Relaxed structures: F-43m BAs(110) on F-43m ZnTe(110)

3 cells of BAs(110) on 2 of ZnTe(110), with [1-1-2] along [001]; the film is strained by +3.9% and +3.9% in the plane and −0.9% along its normal. The learned potential PET-MAD placed the film on the substrate, for up to three pairs of terminations. DFT then relaxed up to 6 Å on each side of the interface, with the rest of the substrate held and the rest of the film rigid, and the same atoms of each slab alone.

The interface (42 As, 42 B, 18 Te and 18 Zn atoms), relaxed in r2SCAN+rVV10:
120
Lattice="0 6.0853 0 -8.606 0 0 0 0 56" pbc="T T F"
Te -6.458 4.4 7.448
Te -2.155 4.4 7.448
Zn -4.308 5.62 8.176
Zn -0.005 5.62 8.176
Zn -6.456 3.059 9.709
Zn -2.153 3.059 9.709
Te -4.306 1.528 9.813
Te -0.003 1.528 9.813
Te -6.454 4.547 11.917
Te -2.151 4.547 11.917
Zn -4.302 6.075 11.96
Zn 0.001 6.075 11.96
Te -4.303 1.521 14.083
Te 0 1.521 14.083
Zn -6.455 3.043 14.083
Zn -2.151 3.043 14.083
Zn -4.303 0 16.234
Zn 0 0 16.234
Te -6.455 4.564 16.234
Te -2.151 4.564 16.234
Te -4.303 1.521 18.386
Te 0 1.521 18.386
Zn -6.455 3.043 18.386
Zn -2.151 3.043 18.386
Te -6.474 4.604 20.537
Zn -4.253 6.048 20.53
Zn -0.056 6.072 20.493
Te -2.138 4.507 20.555
Zn -6.518 2.85 22.457
Te -4.304 1.568 22.631
Te -0.06 1.405 22.692
Zn -2.179 3.079 22.824
Te -2.312 5.021 24.632
Zn -8.409 5.693 24.704
Te -6.922 3.481 25.091
Zn -4.217 0.985 25.215
As -2.018 2.294 26.615
B -2.783 4.233 26.705
B -5.5 0.387 26.768
As -7.614 0.492 26.753
B -8.4 2.41 26.802
As -4.94 4.469 26.88
As -1.999 5.426 28.343
As -4.809 1.391 28.44
B -2.665 1.365 28.393
As -7.733 3.461 28.445
B -8.432 5.471 28.372
B -5.616 3.373 28.469
As -7.729 0.386 30.076
B -5.571 0.366 30.087
B -8.46 2.399 30.093
As -1.977 2.39 30.074
As -4.838 4.44 30.098
B -2.693 4.411 30.056
As -4.847 1.389 31.754
B -2.705 1.378 31.754
As -7.716 3.418 31.754
B -5.573 3.406 31.754
B -8.442 5.435 31.754
As -1.979 5.446 31.754
As -7.716 0.375 33.43
B -5.573 0.364 33.43
B -8.442 2.392 33.43
As -1.979 2.404 33.43
As -4.847 4.432 33.43
B -2.705 4.421 33.43
As -4.847 1.389 35.105
B -2.705 1.378 35.105
As -7.716 3.418 35.105
B -5.573 3.406 35.105
B -8.442 5.435 35.105
As -1.979 5.446 35.105
As -7.716 0.375 36.78
B -5.573 0.364 36.78
B -8.442 2.392 36.78
As -1.979 2.404 36.78
As -4.847 4.432 36.78
B -2.705 4.421 36.78
As -4.847 1.389 38.455
B -2.705 1.378 38.455
As -7.716 3.418 38.455
B -5.573 3.406 38.455
B -8.442 5.435 38.455
As -1.979 5.446 38.455
As -7.716 0.375 40.131
B -5.573 0.364 40.131
B -8.442 2.392 40.131
As -1.979 2.404 40.131
As -4.847 4.432 40.131
B -2.705 4.421 40.131
As -4.847 1.389 41.806
B -2.705 1.378 41.806
As -7.716 3.418 41.806
B -5.573 3.406 41.806
B -8.442 5.435 41.806
As -1.979 5.446 41.806
As -7.716 0.375 43.481
B -5.573 0.364 43.481
B -8.442 2.392 43.481
As -1.979 2.404 43.481
As -4.847 4.432 43.481
B -2.705 4.421 43.481
As -4.855 1.383 45.154
B -2.712 1.37 45.152
As -7.724 3.411 45.154
B -5.581 3.399 45.152
B -8.449 5.427 45.152
As -1.987 5.44 45.154
As -7.687 0.424 46.84
B -5.575 0.366 46.837
B -8.444 2.394 46.837
As -1.95 2.453 46.84
B -2.706 4.423 46.837
As -4.818 4.481 46.84
B -2.854 1.177 48.082
B -5.722 3.205 48.082
B -8.591 5.234 48.082
As -4.858 1.383 48.568
As -7.727 3.411 48.568
As -1.989 5.44 48.568

The strained slab of F-43m BAs(110) alone (42 As and 42 B atoms), relaxed in r2SCAN+rVV10:
84
Lattice="0 6.0853 0 -8.606 0 0 0 0 35.84" pbc="T T F"
As -7.731 0.349 6.969
As -1.993 2.378 6.969
As -4.862 4.406 6.969
B -5.727 0.14 7.476
B -8.595 2.169 7.475
B -2.859 4.197 7.476
As -4.816 1.426 8.708
B -2.703 1.372 8.712
B -5.572 3.4 8.713
As -7.685 3.456 8.707
B -8.441 5.429 8.713
As -1.948 5.484 8.707
B -5.583 0.343 10.387
As -7.722 0.363 10.382
B -8.451 2.373 10.387
As -1.984 2.391 10.381
As -4.853 4.42 10.381
B -2.713 4.4 10.387
As -4.851 1.379 12.056
B -2.708 1.367 12.056
As -7.719 3.407 12.056
B -5.576 3.396 12.056
B -8.445 5.424 12.056
As -1.982 5.436 12.056
As -7.719 0.364 13.732
B -5.576 0.353 13.732
B -8.445 2.382 13.732
As -1.982 2.393 13.732
As -4.851 4.421 13.732
B -2.708 4.41 13.732
As -4.851 1.379 15.407
B -2.708 1.367 15.407
As -7.719 3.407 15.407
B -5.576 3.396 15.407
B -8.445 5.424 15.407
As -1.982 5.436 15.407
As -7.719 0.364 17.082
B -5.576 0.353 17.082
B -8.445 2.382 17.082
As -1.982 2.393 17.082
As -4.851 4.421 17.082
B -2.708 4.41 17.082
As -4.851 1.379 18.758
B -2.708 1.367 18.758
As -7.719 3.407 18.758
B -5.576 3.396 18.758
B -8.445 5.424 18.758
As -1.982 5.436 18.758
As -7.719 0.364 20.433
B -5.576 0.353 20.433
B -8.445 2.382 20.433
As -1.982 2.393 20.433
As -4.851 4.421 20.433
B -2.708 4.41 20.433
As -4.851 1.379 22.108
B -2.708 1.367 22.108
As -7.719 3.407 22.108
B -5.576 3.396 22.108
B -8.445 5.424 22.108
As -1.982 5.436 22.108
As -7.719 0.364 23.783
B -5.576 0.353 23.783
B -8.445 2.382 23.783
As -1.982 2.393 23.783
As -4.851 4.421 23.783
B -2.708 4.41 23.783
As -4.859 1.372 25.456
B -2.715 1.36 25.454
As -7.727 3.401 25.456
B -5.584 3.388 25.454
B -8.453 5.417 25.454
As -1.99 5.429 25.456
As -7.69 0.414 27.142
B -5.578 0.355 27.139
B -8.447 2.384 27.139
As -1.953 2.442 27.142
B -2.709 4.412 27.139
As -4.822 4.471 27.142
B -2.857 1.166 28.384
B -5.726 3.194 28.384
B -8.594 5.223 28.384
As -4.861 1.372 28.87
As -7.73 3.401 28.87
As -1.993 5.429 28.87
